Relaxed surfaces of SnPb7Te8 (P-1)

Miller indices refer to the conventional cell with roughly a = 7.9 Å, b = 7.9 Å, c = 9.2 Å, alpha = 90.0°, beta = 106.8°, gamma = 99.6°. A slab's termination, or an adsorbate's site, needn't be the most stable one. Unless it was free, the lattice is the bulk crystal's, which may come from another functional.

A (120) slab (28 Pb, 4 Sn and 32 Te atoms), relaxed in r2SCAN+rVV10:
64
Lattice="9.1528 0 0 -4.5698 18.3055 0 0 0 24.2183" pbc="T T F"
Te 0.011 0.012 7.205
Te 4.569 0.007 7.215
Te -0.027 4.604 7.226
Te 4.61 4.61 7.225
Te -0.024 9.121 7.216
Te 4.611 9.116 7.228
Te 0.016 13.72 7.191
Te 4.574 13.72 7.285
Pb -2.275 11.428 7.443
Pb 2.285 11.403 7.443
Pb -2.277 16.024 7.443
Pb 2.291 16.029 7.443
Pb 2.289 2.323 7.459
Pb 6.866 2.295 7.478
Pb 2.29 6.857 7.46
Sn 6.867 6.861 7.481
Pb 9.15 0.003 10.287
Pb 0.001 4.562 10.301
Pb 4.581 4.577 10.302
Pb 0.008 9.189 10.291
Pb 4.577 9.156 10.294
Pb 0.005 13.732 10.272
Sn 4.584 13.73 10.259
Pb 0.012 18.274 10.295
Te 6.879 6.874 10.44
Te 2.3 2.281 10.501
Te 6.856 2.279 10.525
Te 2.281 6.872 10.504
Te -2.313 11.473 10.483
Te 2.324 11.474 10.479
Te -2.313 15.985 10.483
Te 2.326 15.986 10.484
Te 4.608 0.034 13.735
Te 9.122 0.033 13.734
Te -0.029 4.545 13.74
Te 4.608 4.546 13.736
Te 0.014 9.148 13.714
Te -0.005 13.739 13.718
Te 4.592 13.741 13.694
Te 4.569 9.146 13.779
Pb 2.29 2.287 13.946
Pb 2.287 6.83 13.928
Pb 6.87 6.863 13.924
Pb -2.286 11.442 13.917
Pb 2.294 11.457 13.917
Pb 2.297 16.017 13.931
Pb -2.287 16.051 13.924
Sn 6.864 2.289 13.959
Sn 4.581 9.159 16.737
Pb 4.582 13.724 16.74
Pb 0.01 4.617 16.776
Pb 4.57 4.591 16.776
Pb 0.005 9.163 16.758
Pb 0.006 13.696 16.759
Pb -4.566 18.295 16.775
Pb 0.003 18.301 16.775
Te 6.873 2.3 16.933
Te 2.279 2.299 17.027
Te 2.319 6.899 17.003
Te 6.836 6.904 16.99
Te -2.315 11.409 16.994
Te 2.322 11.415 16.992
Te -2.274 16.013 17.004
Te 2.284 16.007 17.013
